Relaxed surfaces of FeZrSbO6 (P42nm)

Miller indices refer to the conventional cell with roughly a = 4.7 Å, c = 9.4 Å. A slab's termination, or an adsorbate's site, needn't be the most stable one. Unless it was free, the lattice is the bulk crystal's, which may come from another functional.

A (110) slab (16 Fe, 96 O, 16 Sb and 16 Zr atoms), relaxed in r2SCAN+U:
144
Lattice="9.414 0 0 0 13.3905 0 0 0 27.7519" pbc="T T F"
O 6.209 6.689 7.428
O 6.209 13.384 7.428
O 0.074 0 7.476
O 0.074 6.695 7.476
O 3.097 6.678 7.517
O 3.097 13.373 7.517
Fe 4.707 -0.001 8.531
Fe 4.707 6.694 8.531
Zr 7.779 6.686 8.521
Zr 7.779 13.381 8.521
O 1.529 2.065 8.731
O 4.818 2.095 8.72
O 1.51 4.621 8.73
O 4.827 4.59 8.719
Sb 1.568 6.693 8.684
O 1.529 8.76 8.731
O 4.818 8.79 8.72
O 1.51 11.316 8.73
O 4.827 11.285 8.719
Sb 1.568 13.388 8.684
O 7.816 2.121 8.77
O 7.815 4.558 8.772
O 7.816 8.816 8.77
O 7.815 11.253 8.772
Zr 3.105 3.359 8.986
Zr 3.105 10.054 8.986
Fe 0.003 3.337 9.09
Sb 6.306 3.338 9.073
Fe 0.003 10.033 9.09
Sb 6.306 10.033 9.073
O 0.116 -0.001 10.097
O 0.116 6.695 10.097
O 3.06 6.681 10.053
O 6.296 6.694 10.12
O 3.06 13.377 10.053
O 6.296 13.389 10.12
O 3.11 3.349 10.943
O 3.11 10.045 10.943
O 0.065 3.343 10.986
O 6.3 3.343 10.981
O 0.065 10.039 10.986
O 6.3 10.038 10.981
Fe 0.023 0 12.007
Sb 6.293 0 12.048
Fe 0.023 6.695 12.007
Sb 6.293 6.695 12.048
Zr 3.139 6.69 12.065
Zr 3.139 13.385 12.065
O 4.79 1.323 12.152
O 7.83 1.267 12.229
O 1.576 1.371 12.186
O 1.571 5.32 12.189
O 4.793 5.37 12.152
O 7.83 5.426 12.227
O 4.79 8.018 12.152
O 7.83 7.962 12.229
O 1.576 8.067 12.186
O 1.571 12.016 12.189
O 4.793 12.065 12.152
O 7.83 12.121 12.227
Sb 1.593 3.346 12.29
Fe 4.736 3.345 12.338
Sb 1.593 10.041 12.29
Fe 4.736 10.041 12.338
Zr 7.852 3.347 12.465
Zr 7.852 10.042 12.465
O 3.137 3.348 13.5
O 3.137 10.043 13.5
O 0.131 3.346 13.601
O 0.131 10.041 13.601
O 6.21 3.347 13.662
O 6.21 10.042 13.662
O 0.131 0.002 14.15
O 6.209 0 14.089
O 0.131 6.697 14.15
O 6.209 6.696 14.089
O 3.137 6.692 14.251
O 3.137 13.388 14.251
Zr 7.852 0.001 15.287
Zr 7.852 6.696 15.287
Fe 4.736 0.003 15.413
Fe 4.736 6.698 15.413
Sb 1.593 0.002 15.461
O 7.83 2.08 15.525
O 7.83 4.617 15.525
Sb 1.593 6.697 15.461
O 7.83 8.776 15.525
O 7.83 11.312 15.525
O 1.575 1.976 15.565
O 4.79 2.025 15.6
O 1.572 4.722 15.563
O 4.792 4.673 15.599
O 1.575 8.671 15.565
O 4.79 8.72 15.6
O 1.572 11.418 15.563
O 4.792 11.368 15.599
Fe 0.023 3.348 15.744
Sb 6.293 3.348 15.703
Zr 3.139 3.352 15.686
Fe 0.023 10.043 15.744
Zr 3.139 10.047 15.686
Sb 6.293 10.044 15.703
O 0.065 0.003 16.765
O 3.11 0.001 16.808
O 6.3 0.003 16.77
O 0.065 6.698 16.765
O 3.11 6.696 16.808
O 6.3 6.698 16.77
O 6.295 3.35 17.631
O 6.295 10.045 17.631
O 0.115 3.351 17.654
O 3.06 3.354 17.699
O 0.115 10.046 17.654
O 3.06 10.049 17.699
Fe 0.002 0.007 18.661
Sb 6.306 0.006 18.678
Fe 0.002 6.702 18.661
Sb 6.306 6.701 18.678
Zr 3.105 0.004 18.765
Zr 3.105 6.699 18.765
O 7.816 1.223 18.983
O 1.52 1.284 19.021
O 4.822 1.254 19.03
O 1.518 5.423 19.021
O 4.823 5.454 19.033
O 7.814 5.482 18.979
O 4.822 7.949 19.03
O 7.816 7.918 18.983
O 1.52 7.979 19.021
O 1.518 12.118 19.021
O 4.823 12.15 19.033
O 7.814 12.177 18.979
Sb 1.568 3.353 19.068
Sb 1.568 10.048 19.068
Fe 4.707 3.353 19.22
Zr 7.779 3.354 19.23
Fe 4.707 10.048 19.22
Zr 7.779 10.049 19.23
O 3.098 3.352 20.234
O 3.098 10.048 20.234
O 0.074 3.353 20.275
O 6.209 3.354 20.323
O 0.074 10.049 20.275
O 6.209 10.049 20.323

A (100) slab (8 Fe, 48 O, 8 Sb and 8 Zr atoms), relaxed in r2SCAN+U:
72
Lattice="4.7343 0 0 0 9.414 0 0 0 33.4855" pbc="T T F"
O 0.642 1.48 7.441
O 0.64 4.796 7.44
O 0.766 7.774 7.514
Zr 0.119 3.067 8.402
Fe 0.192 9.369 8.426
Sb 0.082 6.291 8.524
O 3.664 1.572 9.325
O 3.665 4.835 9.294
O 3.741 7.793 9.282
O 1.428 0.068 9.933
O 1.44 3.122 9.908
O 1.383 6.264 9.959
Sb 2.392 1.59 10.798
Fe 2.414 4.737 10.818
Zr 2.434 7.852 10.86
O 3.338 0.106 11.742
O 3.275 3.13 11.686
O 3.372 6.256 11.783
O 0.994 1.568 12.221
O 0.963 4.792 12.28
O 0.921 7.829 12.321
Fe 0.037 0.021 13.194
Zr 0.025 3.135 13.178
Sb 0.037 6.288 13.202
O 3.802 1.56 14.141
O 3.831 4.795 14.122
O 3.865 7.826 14.077
O 1.466 0.091 14.629
O 1.437 6.266 14.614
O 1.499 3.119 14.667
Sb 2.394 1.587 15.553
Fe 2.395 4.726 15.557
Zr 2.401 7.843 15.568
O 3.283 3.121 16.445
O 3.325 0.094 16.484
O 3.355 6.265 16.518
O 0.988 1.558 16.967
O 0.958 4.801 17.002
O 0.916 7.828 17.04
Fe 0.027 0.02 17.929
Zr 0.034 3.136 17.918
Sb 0.027 6.294 17.932
O 3.866 7.826 18.819
O 3.804 1.559 18.872
O 3.833 4.798 18.856
O 1.435 6.267 19.344
O 1.463 0.088 19.363
O 1.498 3.119 19.408
Sb 2.404 1.581 20.283
Fe 2.404 4.728 20.291
Zr 2.392 7.842 20.307
O 3.33 0.085 21.205
O 3.288 3.122 21.165
O 3.361 6.275 21.264
O 1.005 1.549 21.702
O 0.971 4.813 21.744
O 0.908 7.837 21.8
Zr 0.067 3.145 22.626
Fe 0.047 0.03 22.668
Sb 0.025 6.297 22.688
O 3.75 1.557 23.527
O 3.795 4.775 23.552
O 3.807 7.829 23.577
O 1.298 0.128 24.192
O 1.374 3.086 24.204
O 1.297 6.279 24.16
Sb 2.449 1.584 24.961
Fe 2.559 4.662 25.06
Zr 2.486 7.774 25.083
O 3.007 0.089 26.045
O 3.133 3.067 25.971
O 3.01 6.187 26.045
